Relaxed crystal structures

InGaSeS2 (Cmc21), relaxed in HSE06+D3:
{"group": "Cmc2_1", "cell": {"a": 3.823, "b": 19.069, "c": 6.163}, "sites": [["In", "4a", 0, 0.168, 0], ["Ga", "4a", 0, 0.3846, 0.0527], ["Se", "4a", 0, 0.0582, 0.7107], ["S", "4a", 0, 0.2794, 0.2406], ["S", "4a", 0, 0.3934, 0.6929]]}

GaAlSeS2 (Cmc21), relaxed in HSE06+D3:
{"group": "Cmc2_1", "cell": {"a": 3.637, "b": 18.467, "c": 5.884}, "sites": [["Al", "4a", 0, 0.1728, 0], ["Ga", "4a", 0, 0.3807, 0.0548], ["Se", "4a", 0, 0.0612, 0.734], ["S", "4a", 0, 0.2735, 0.2612], ["S", "4a", 0, 0.3848, 0.6796]]}

InAlSeS2 (Cmc21), relaxed in HSE06+D3:
{"group": "Cmc2_1", "cell": {"a": 3.815, "b": 19.111, "c": 6.139}, "sites": [["In", "4a", 0, 0.167, 0], ["Al", "4a", 0, 0.3832, 0.0573], ["Se", "4a", 0, 0.0587, 0.7064], ["S", "4a", 0, 0.2796, 0.2404], ["S", "4a", 0, 0.3918, 0.6991]]}

InGaTeS2 (Cmc21), relaxed in HSE06+D3:
{"group": "Cmc2_1", "cell": {"a": 3.983, "b": 19.473, "c": 6.256}, "sites": [["In", "4a", 0, 0.1712, 0], ["Ga", "4a", 0, 0.3792, 0.045], ["Te", "4a", 0, 0.0544, 0.711], ["S", "4a", 0, 0.2784, 0.2382], ["S", "4a", 0, 0.3854, 0.6903]]}

InGaTeS2 (Cmc21), relaxed in r2SCAN+rVV10:
{"group": "Cmc2_1", "cell": {"a": 4.014, "b": 20.073, "c": 6.314}, "sites": [["In", "4a", 0, 0.1727, 0], ["Ga", "4a", 0, 0.3769, 0.0449], ["Te", "4a", 0, 0.0582, 0.7095], ["S", "4a", 0, 0.2783, 0.2365], ["S", "4a", 0, 0.3827, 0.6918]]}

InAlTeS2 (Cmc21), relaxed in HSE06+D3:
{"group": "Cmc2_1", "cell": {"a": 3.978, "b": 19.544, "c": 6.241}, "sites": [["In", "4a", 0, 0.1699, 0], ["Al", "4a", 0, 0.3765, 0.0482], ["Te", "4a", 0, 0.0552, 0.7076], ["S", "4a", 0, 0.2778, 0.238], ["S", "4a", 0, 0.3841, 0.6964]]}

GaAlTeS2 (Cmc21), relaxed in HSE06+D3:
{"group": "Cmc2_1", "cell": {"a": 3.774, "b": 19.138, "c": 5.988}, "sites": [["Al", "4a", 0, 0.1768, 0], ["Ga", "4a", 0, 0.3744, 0.0433], ["Te", "4a", 0, 0.0583, 0.7279], ["S", "4a", 0, 0.2729, 0.255], ["S", "4a", 0, 0.3763, 0.6735]]}
